Relaxed surfaces of Ni3Pt4Al (I4/mmm)

Miller indices refer to the conventional cell with roughly a = 3.9 Å, c = 14.4 Å. A slab's termination, or an adsorbate's site, needn't be the most stable one. Unless it was free, the lattice is the bulk crystal's, which may come from another functional.

A (110) slab (4 Al, 12 Ni and 16 Pt atoms, net moment 14.2 μB), relaxed in r2SCAN with the first 16 atoms held:
32
Lattice="5.4739 0 0 -2.7369 7.1266 0 0 0 23.7993" pbc="T T F"
Ni 0 0 5.982
Al 2.737 0 6.069
Ni 0 3.556 6.056
Ni 2.737 3.571 6.056
Pt 1.364 1.763 7.178
Pt 4.11 1.763 7.178
Pt -1.373 5.364 7.178
Pt 1.373 5.364 7.178
Al 0 0 8.597
Ni 2.737 0 8.597
Ni 2.737 3.544 8.597
Ni 0 3.582 8.597
Pt 1.368 1.783 9.965
Pt 4.105 1.783 9.965
Pt -1.368 5.344 9.965
Pt 1.368 5.344 9.965
Ni 0 0 11.314
Al 2.737 0 11.307
Ni 0 3.547 11.317
Ni 2.737 3.579 11.317
Pt 1.363 1.778 12.673
Pt 4.111 1.778 12.673
Pt -1.374 5.348 12.673
Pt 1.374 5.348 12.673
Ni 2.737 0 14.038
Al 0 0 14.139
Ni 2.737 3.54 14.107
Ni 0 3.586 14.107
Pt 1.367 1.752 15.347
Pt 4.106 1.752 15.347
Pt -1.369 5.375 15.347
Pt 1.369 5.375 15.347

A (110) slab (4 Al, 12 Ni and 16 Pt atoms, net moment 14.1 μB), relaxed in r2SCAN with the first 16 atoms held:
32
Lattice="5.4739 0 0 -2.7369 7.1266 0 0 0 23.7993" pbc="T T F"
Pt 1.367 1.75 5.923
Pt 4.107 1.75 5.923
Pt -1.37 5.377 5.923
Pt 1.37 5.377 5.923
Al 0 0 7.14
Ni 2.737 0 7.233
Ni 2.737 3.543 7.162
Ni 0 3.584 7.162
Pt 1.368 1.783 8.597
Pt 4.105 1.783 8.597
Pt -1.368 5.344 8.597
Pt 1.368 5.344 8.597
Ni 0 0 9.965
Al 2.737 0 9.965
Ni 0 3.544 9.965
Ni 2.737 3.582 9.965
Pt 1.375 1.793 11.308
Pt 4.099 1.793 11.308
Pt -1.362 5.334 11.308
Pt 1.362 5.334 11.308
Al 0 0 12.63
Ni 2.737 0 12.636
Ni 2.737 3.546 12.722
Ni 0 3.581 12.722
Pt 1.365 1.748 14.092
Pt 4.109 1.748 14.092
Pt -1.372 5.378 14.092
Pt 1.372 5.378 14.092
Al 2.737 0 15.208
Ni 0 3.553 15.204
Ni 2.737 3.573 15.204
Ni 0 0 15.296

A (110) slab with H2O added as an adsorbate (8 Al, 2 H, 24 Ni, 1 O and 32 Pt atoms, net moment 27.9 μB), relaxed in r2SCAN with the first 32 atoms held:
67
Lattice="2.7369 7.1266 0 -8.2108 7.1266 0 0 0 23.7993" pbc="T T F"
Ni 0 0 5.982
Ni -2.737 7.127 5.982
Ni -2.737 3.571 6.056
Ni 0 3.556 6.056
Al -5.474 7.127 6.069
Al 0 7.127 6.069
Ni -5.474 10.698 6.056
Ni -2.737 10.682 6.056
Pt -1.364 1.763 7.178
Pt -4.101 5.364 7.178
Pt -1.373 5.364 7.178
Pt 1.373 5.364 7.178
Pt -6.847 8.889 7.178
Pt -4.101 8.889 7.178
Pt -1.373 8.889 7.178
Pt -4.11 12.49 7.178
Al 0 0 8.597
Ni -2.737 3.544 8.597
Ni 0 3.582 8.597
Ni -5.474 7.127 8.597
Al -2.737 7.127 8.597
Ni 0 7.127 8.597
Ni -5.474 10.671 8.597
Ni -2.737 10.709 8.597
Pt -1.368 1.783 9.965
Pt -4.105 5.344 9.965
Pt -1.368 5.344 9.965
Pt 1.368 5.344 9.965
Pt -6.842 8.909 9.965
Pt -4.105 8.909 9.965
Pt -1.368 8.909 9.965
Pt -4.105 12.47 9.965
Ni -0.001 3.546 11.325
Ni -2.744 3.578 11.321
Ni -8.196 7.133 11.316
Al -5.482 7.134 11.311
Ni -2.728 7.127 11.31
Al 0.003 7.127 11.307
Ni -5.486 10.702 11.323
Ni -2.748 10.673 11.322
Pt -1.353 1.782 12.659
Pt -4.089 5.348 12.658
Pt -1.365 5.363 12.69
Pt 1.382 5.356 12.659
Pt -6.841 8.908 12.739
Pt -4.096 8.901 12.657
Pt -1.367 8.897 12.691
Pt -4.103 12.482 12.688
Ni -2.732 3.546 14.096
Ni 0.004 3.584 14.108
Al -8.206 7.13 14.148
Ni -5.445 7.12 14.057
Ni 0.019 7.124 14.057
Ni -5.455 10.673 14.121
Ni -2.734 10.714 14.099
Al -2.724 7.117 14.155
Pt -1.383 1.755 15.346
Pt -4.075 8.86 15.35
Pt -4.114 5.378 15.356
Pt -1.374 5.35 15.36
Pt 1.366 5.378 15.352
Pt -6.835 8.873 15.38
Pt -1.366 8.9 15.351
Pt -4.113 12.479 15.358
O -6.779 8.55 17.644
H -6.043 7.926 17.708
H -7.576 8.019 17.78

A (110) slab with H2O added as an adsorbate (8 Al, 2 H, 24 Ni, 1 O and 32 Pt atoms, net moment 27.8 μB), relaxed in r2SCAN with the first 32 atoms held:
67
Lattice="2.7369 7.1266 0 -8.2108 7.1266 0 0 0 23.7993" pbc="T T F"
Pt -1.367 1.75 5.923
Pt -4.104 5.377 5.923
Pt -1.37 5.377 5.923
Pt 1.37 5.377 5.923
Pt -6.844 8.876 5.923
Pt -4.104 8.876 5.923
Pt -1.37 8.876 5.923
Pt -4.107 12.504 5.923
Al 0 0 7.14
Al -2.737 7.127 7.14
Ni -2.737 3.543 7.162
Ni 0 3.584 7.162
Ni -5.474 7.127 7.233
Ni 0 7.127 7.233
Ni -5.474 10.669 7.162
Ni -2.737 10.711 7.162
Pt -1.368 1.783 8.597
Pt -4.105 5.344 8.597
Pt -1.368 5.344 8.597
Pt 1.368 5.344 8.597
Pt -6.842 8.909 8.597
Pt -4.105 8.909 8.597
Pt -1.368 8.909 8.597
Pt -4.105 12.47 8.597
Ni 0 0 9.965
Ni 0 3.544 9.965
Ni -2.737 3.582 9.965
Al -5.474 7.127 9.965
Ni -2.737 7.127 9.965
Al 0 7.127 9.965
Ni -5.474 10.709 9.965
Ni -2.737 10.671 9.965
Pt -1.375 1.788 11.309
Pt -4.118 5.339 11.311
Pt -1.363 5.328 11.301
Pt 1.369 5.331 11.312
Pt -6.84 8.914 11.312
Pt -4.111 8.928 11.309
Pt -1.359 8.926 11.303
Pt -4.101 12.467 11.323
Ni -5.475 7.128 12.648
Al -2.73 7.125 12.624
Ni 0.001 7.126 12.635
Al 2.73 7.129 12.628
Ni -2.749 3.564 12.722
Ni 0.013 3.568 12.721
Ni -5.465 10.659 12.736
Ni -2.75 10.719 12.729
Pt -1.378 1.781 14.075
Pt -4.109 5.419 14.116
Pt -1.362 5.361 14.076
Pt 1.376 5.358 14.081
Pt -6.846 8.842 14.116
Pt -4.097 8.838 14.116
Pt -1.367 8.897 14.07
Pt -4.111 12.537 14.124
Ni 0.016 3.545 15.205
Ni -2.759 3.59 15.198
Al 0.003 7.131 15.195
Ni -5.458 10.684 15.197
Ni -2.747 10.681 15.189
Al -5.478 7.144 15.292
Ni -2.649 7.124 15.275
Ni 2.65 7.132 15.276
O -5.472 6.663 17.219
H -6.258 6.094 17.305
H -4.709 6.06 17.284

A (110) slab with NH3 added as an adsorbate (8 Al, 3 H, 1 N, 24 Ni and 32 Pt atoms, net moment 28.1 μB), relaxed in r2SCAN with the first 32 atoms held:
68
Lattice="2.7369 7.1266 0 -8.2108 7.1266 0 0 0 23.7993" pbc="T T F"
Ni 0 0 5.982
Ni -2.737 7.127 5.982
Ni -2.737 3.571 6.056
Ni 0 3.556 6.056
Al -5.474 7.127 6.069
Al 0 7.127 6.069
Ni -5.474 10.698 6.056
Ni -2.737 10.682 6.056
Pt -1.364 1.763 7.178
Pt -4.101 5.364 7.178
Pt -1.373 5.364 7.178
Pt 1.373 5.364 7.178
Pt -6.847 8.889 7.178
Pt -4.101 8.889 7.178
Pt -1.373 8.889 7.178
Pt -4.11 12.49 7.178
Al 0 0 8.597
Ni -2.737 3.544 8.597
Ni 0 3.582 8.597
Ni -5.474 7.127 8.597
Al -2.737 7.127 8.597
Ni 0 7.127 8.597
Ni -5.474 10.671 8.597
Ni -2.737 10.709 8.597
Pt -1.368 1.783 9.965
Pt -4.105 5.344 9.965
Pt -1.368 5.344 9.965
Pt 1.368 5.344 9.965
Pt -6.842 8.909 9.965
Pt -4.105 8.909 9.965
Pt -1.368 8.909 9.965
Pt -4.105 12.47 9.965
Ni -2.73 3.58 11.33
Ni -0.004 3.558 11.337
Ni -8.202 7.139 11.304
Al -5.467 7.138 11.304
Ni -2.746 7.139 11.303
Al -0.002 7.135 11.296
Ni -5.465 10.698 11.338
Ni -2.75 10.674 11.337
Pt -1.365 1.776 12.666
Pt -4.098 5.378 12.671
Pt -1.379 5.416 12.691
Pt 1.362 5.421 12.671
Pt -6.836 8.893 12.688
Pt -1.39 8.9 12.669
Pt -4.116 12.496 12.658
Pt -4.101 8.866 12.757
Ni -2.743 3.55 14.046
Ni 0.019 3.59 14.033
Ni -5.491 7.102 14.115
Ni -0.004 7.141 14.118
Ni -5.474 10.687 14.068
Ni -2.754 10.707 14.07
Al -2.732 7.127 14.223
Al 2.72 7.118 14.206
Pt -1.374 1.811 15.339
Pt -4.109 5.324 15.359
Pt -1.365 5.3 15.366
Pt 1.375 5.297 15.361
Pt -6.878 8.907 15.363
Pt -4.102 8.887 15.424
Pt -1.339 8.936 15.354
Pt -4.105 12.456 15.36
N -4.149 8.949 17.565
H -4.683 8.161 17.913
H -3.212 8.91 17.948
H -4.596 9.807 17.87
